Relaxed structures: Pnma IrSi(010) on Pnma NiSi(001)

3 cells of IrSi(010) on 6 of NiSi(001), with [001] along [1-10]; the film is strained by +3.6% and −4.9% in the plane and +1.8% along its normal. The learned potential PET-MAD placed the film on the substrate, for up to three pairs of terminations. DFT then relaxed up to 6 Å on each side of the interface, with the rest of the substrate held and the rest of the film rigid, and the same atoms of each slab alone.

The interface (48 Ir, 60 Ni and 108 Si atoms), relaxed in r2SCAN+rVV10:
216
Lattice="3.3285 5.109 0 -13.314 10.218 0 0 0 40.32" pbc="T T F"
Si -0.831 0.936 7.273
Si -7.488 6.045 7.273
Si -4.159 6.045 7.273
Si -0.831 6.045 7.273
Si -10.816 11.154 7.273
Si -7.488 11.154 7.273
Ni -2.497 2.421 7.69
Ni 0.832 2.421 7.69
Ni -9.154 7.531 7.69
Ni -5.825 7.531 7.69
Ni -2.497 7.53 7.69
Ni -9.154 12.639 7.69
Ni -5.824 5.022 8.352
Ni -2.496 5.022 8.352
Ni 0.833 5.022 8.352
Ni -12.481 10.131 8.352
Ni -9.153 10.131 8.352
Ni -5.824 10.131 8.352
Si -4.161 3.463 8.828
Si -0.832 3.463 8.828
Si -10.818 8.572 8.828
Si -7.489 8.572 8.828
Si -4.161 8.572 8.828
Si -10.818 13.681 8.828
Si 0.832 1.612 9.845
Si -5.825 6.721 9.845
Si -2.496 6.721 9.845
Si 0.832 6.721 9.845
Si -9.153 11.83 9.845
Si -5.825 11.83 9.845
Ni -4.161 5.133 10.4
Ni -0.833 5.133 10.4
Ni 2.496 5.133 10.4
Ni -10.818 10.242 10.4
Ni -7.49 10.242 10.4
Ni -4.161 10.242 10.4
Ni -0.832 2.599 11.061
Ni -7.489 7.708 11.061
Ni -4.161 7.708 11.061
Ni -0.832 7.708 11.061
Ni -10.818 12.817 11.061
Ni -7.489 12.816 11.061
Si -2.496 4.193 11.657
Si 0.833 4.193 11.657
Si -9.153 9.302 11.657
Si -5.824 9.302 11.657
Si -2.496 9.302 11.657
Si -9.153 14.411 11.657
Si -0.832 0.914 12.572
Si -7.489 6.023 12.572
Si -4.161 6.023 12.572
Si -0.832 6.023 12.572
Si -10.818 11.132 12.572
Si -7.489 11.132 12.572
Ni -2.496 2.513 13.16
Ni 0.832 2.513 13.16
Ni -9.153 7.622 13.16
Ni -5.825 7.622 13.16
Ni -2.496 7.622 13.16
Ni -9.153 12.731 13.16
Ni -5.825 5.068 13.843
Ni -2.496 5.068 13.843
Ni 0.832 5.068 13.843
Ni -12.482 10.177 13.843
Ni -9.153 10.177 13.843
Ni -5.825 10.177 13.843
Si -4.161 3.469 14.431
Si -0.832 3.469 14.431
Si -10.818 8.578 14.431
Si -7.489 8.578 14.431
Si -4.161 8.578 14.431
Si -10.818 13.687 14.431
Si -5.823 11.859 15.304
Si 0.818 1.619 15.354
Si -2.485 6.744 15.36
Si 0.864 6.715 15.358
Si -5.841 6.751 15.352
Si -9.122 11.891 15.427
Ni -4.177 10.251 15.857
Ni -4.134 5.14 15.951
Ni -0.855 5.121 15.956
Ni 2.522 5.134 15.972
Ni -10.773 10.265 15.993
Ni -7.494 10.295 16.007
Ni -0.834 2.591 16.648
Ni -4.179 7.637 16.615
Ni -0.776 7.672 16.593
Ni -7.56 7.775 16.586
Ni -10.879 12.822 16.602
Ni -7.313 12.886 16.643
Si -2.494 9.234 17.098
Si -5.817 9.258 17.182
Si -2.522 4.164 17.284
Si 0.843 4.19 17.261
Si -9.124 14.207 17.297
Si -9.098 9.4 17.5
Si -7.487 5.99 17.934
Si -0.828 5.941 18.136
Si -10.928 11.07 18.13
Si -0.902 0.983 18.192
Si -4.307 5.977 18.222
Si -7.108 11.258 18.227
Ni -2.336 7.53 18.549
Ni -6.049 7.594 18.698
Ni 0.925 2.49 18.787
Ni -2.673 2.533 18.88
Ni -8.694 7.55 19.018
Ni -7.833 13.207 19.139
Ni -6.089 4.939 19.237
Ni -2.581 5.053 19.427
Ni 0.804 5.151 19.427
Ni -5.392 10.05 19.438
Ni -12.662 10.133 19.36
Ni -9.04 10.78 19.408
Si -4.107 8.152 19.625
Si -10.037 12.966 19.598
Si -0.819 3.495 19.743
Si -7.418 9.203 19.659
Si -4.484 3.604 20.14
Si -10.783 9.782 20.561
Ir 1.754 3.586 21.186
Si -12.274 11.534 21.207
Ir -2.694 7.083 21.316
Si 1.09 6.369 21.358
Si -3.288 9.726 21.421
Si -7.762 7.723 21.451
Si -7.711 12.715 21.486
Ir -5.355 8.284 21.6
Ir -7.25 10.387 21.63
Si -3.068 4.762 21.669
Ir -0.734 4.84 21.652
Ir -9.801 11.611 21.751
Ir -0.417 0.686 22.902
Si 0.155 3.098 23.038
Ir -4.836 4.065 23.026
Si -4.326 6.565 23.031
Ir -2.264 2.881 23.134
Ir -6.716 6.251 23.116
Si -0.98 6.784 23.118
Ir -11.235 9.567 23.065
Si -5.396 10.099 23.142
Si -10.002 13.574 23.084
Ir -9.29 7.423 23.189
Si -8.874 9.803 23.191
Ir -0.881 4.928 24.653
Ir -5.32 8.311 24.715
Si -12.194 11.438 24.696
Ir -9.837 11.674 24.693
Ir 1.624 3.703 24.783
Si -3.251 4.668 24.765
Si 1.149 6.167 24.755
Ir -2.807 7.096 24.762
Si -7.651 8.059 24.81
Si -3.289 9.559 24.775
Ir -7.272 10.476 24.763
Si -7.834 12.961 24.785
Ir -0.372 0.646 26.415
Ir -2.287 2.833 26.368
Si 0.046 3.07 26.428
Ir -4.802 4.044 26.414
Ir -6.719 6.228 26.371
Si -4.375 6.484 26.419
Si -0.982 6.643 26.41
Ir -9.265 7.446 26.381
Ir -11.192 9.617 26.397
Si -8.841 9.894 26.431
Si -5.427 10.064 26.425
Si -9.895 13.464 26.418
Ir 1.587 3.711 28.084
Si -3.265 4.656 28.086
Ir -0.932 4.923 28.083
Si 1.115 6.184 28.084
Ir -2.851 7.117 28.084
Si -7.703 8.062 28.086
Ir -5.37 8.329 28.083
Si -3.323 9.59 28.084
Ir -7.289 10.523 28.084
Si -12.141 11.468 28.086
Ir -9.808 11.735 28.083
Si -7.761 12.996 28.084
Ir -0.356 0.638 29.73
Ir -2.291 2.796 29.706
Ir -4.794 4.044 29.73
Ir -6.729 6.202 29.706
Ir -9.232 7.45 29.73
Ir -11.168 9.608 29.706
Si 0.061 3.1 29.767
Si -4.377 6.506 29.767
Si -1.025 6.633 29.784
Si -8.815 9.912 29.767
Si -5.463 10.039 29.784
Si -9.901 13.444 29.784
Ir 1.536 3.73 31.547
Si -3.317 4.62 31.506
Si 1.109 6.278 31.491
Ir -2.902 7.136 31.547
Si -7.755 8.026 31.506
Si -3.33 9.684 31.491
Ir -7.34 10.542 31.547
Si -12.193 11.432 31.506
Si -7.768 13.09 31.491
Ir -0.953 5.002 31.598
Ir -5.391 8.408 31.598
Ir -9.829 11.814 31.598
Ir -2.418 2.959 33.037
Si -0.084 3.053 33.033
Ir -6.856 6.366 33.037
Si -4.522 6.459 33.033
Si -1.001 6.855 33.021
Ir -11.294 9.771 33.037
Si -8.96 9.865 33.033
Si -5.439 10.261 33.021
Si -9.877 13.667 33.021
Ir -0.507 0.777 33.078
Ir -4.945 4.183 33.078
Ir -9.383 7.588 33.078

The strained slab of Pnma IrSi(010) alone (48 Ir and 48 Si atoms), relaxed in r2SCAN+rVV10:
96
Lattice="3.3285 5.109 0 -13.314 10.218 0 0 0 25.6" pbc="T T F"
Ir 1.718 3.581 7.003
Si -3.107 4.71 7.034
Ir -2.719 6.987 7.003
Si -7.545 8.115 7.035
Ir -7.157 10.393 7.004
Si -11.983 11.521 7.034
Ir -0.779 4.783 7.104
Si 1.11 6.044 7.062
Ir -5.217 8.189 7.102
Si -3.327 9.449 7.061
Ir -9.655 11.595 7.104
Si -7.766 12.855 7.062
Ir -0.333 0.624 8.499
Ir -2.283 2.773 8.514
Ir -4.771 4.03 8.499
Ir -6.721 6.179 8.512
Ir -9.209 7.436 8.499
Ir -11.159 9.585 8.514
Si 0.1 3.099 8.595
Si -4.337 6.506 8.594
Si -1.014 6.617 8.603
Si -8.776 9.911 8.595
Si -5.452 10.021 8.603
Si -9.891 13.428 8.603
Ir 1.612 3.678 10.322
Si -3.25 4.64 10.282
Ir -0.903 4.902 10.284
Si 1.158 6.17 10.278
Ir -2.826 7.084 10.321
Si -7.688 8.045 10.282
Ir -5.341 8.308 10.285
Si -3.28 9.576 10.278
Ir -7.263 10.489 10.322
Si -12.126 11.451 10.282
Ir -9.779 11.713 10.284
Si -7.719 12.981 10.278
Ir -0.343 0.625 11.948
Ir -2.274 2.794 11.932
Ir -4.781 4.031 11.948
Ir -6.711 6.2 11.933
Ir -9.22 7.437 11.948
Ir -11.149 9.606 11.932
Si 0.068 3.063 11.98
Si -4.37 6.469 11.98
Si -0.981 6.639 11.956
Si -8.808 9.875 11.98
Si -5.418 10.046 11.957
Si -9.856 13.451 11.956
Ir 1.612 3.702 13.636
Si -3.24 4.647 13.639
Ir -0.908 4.914 13.636
Si 1.139 6.175 13.637
Ir -2.826 7.108 13.636
Si -7.678 8.053 13.639
Ir -5.346 8.32 13.636
Si -3.299 9.581 13.637
Ir -7.264 10.514 13.636
Si -12.116 11.459 13.639
Ir -9.784 11.726 13.636
Si -7.737 12.987 13.637
Ir -0.331 0.629 15.282
Ir -2.267 2.787 15.259
Si 0.086 3.091 15.319
Ir -4.769 4.035 15.282
Ir -6.705 6.193 15.259
Si -4.352 6.497 15.319
Si -1 6.624 15.337
Ir -9.207 7.441 15.282
Ir -11.143 9.599 15.259
Si -8.79 9.903 15.319
Si -5.438 10.03 15.337
Si -9.876 13.436 15.337
Si 1.133 6.269 17.043
Si -3.305 9.675 17.043
Si -7.743 13.082 17.043
Ir 1.56 3.721 17.099
Si -3.292 4.611 17.058
Ir -0.928 4.993 17.15
Ir -2.878 7.128 17.099
Si -7.73 8.017 17.058
Ir -5.366 8.399 17.15
Ir -7.316 10.534 17.099
Si -12.168 11.423 17.058
Ir -9.804 11.805 17.15
Ir -0.483 0.768 18.63
Ir -2.393 2.951 18.589
Si -0.06 3.044 18.586
Ir -4.921 4.174 18.63
Ir -6.831 6.357 18.589
Si -4.498 6.45 18.586
Si -0.977 6.846 18.573
Ir -9.359 7.58 18.63
Ir -11.269 9.763 18.589
Si -8.936 9.856 18.586
Si -5.415 10.252 18.573
Si -9.853 13.658 18.573
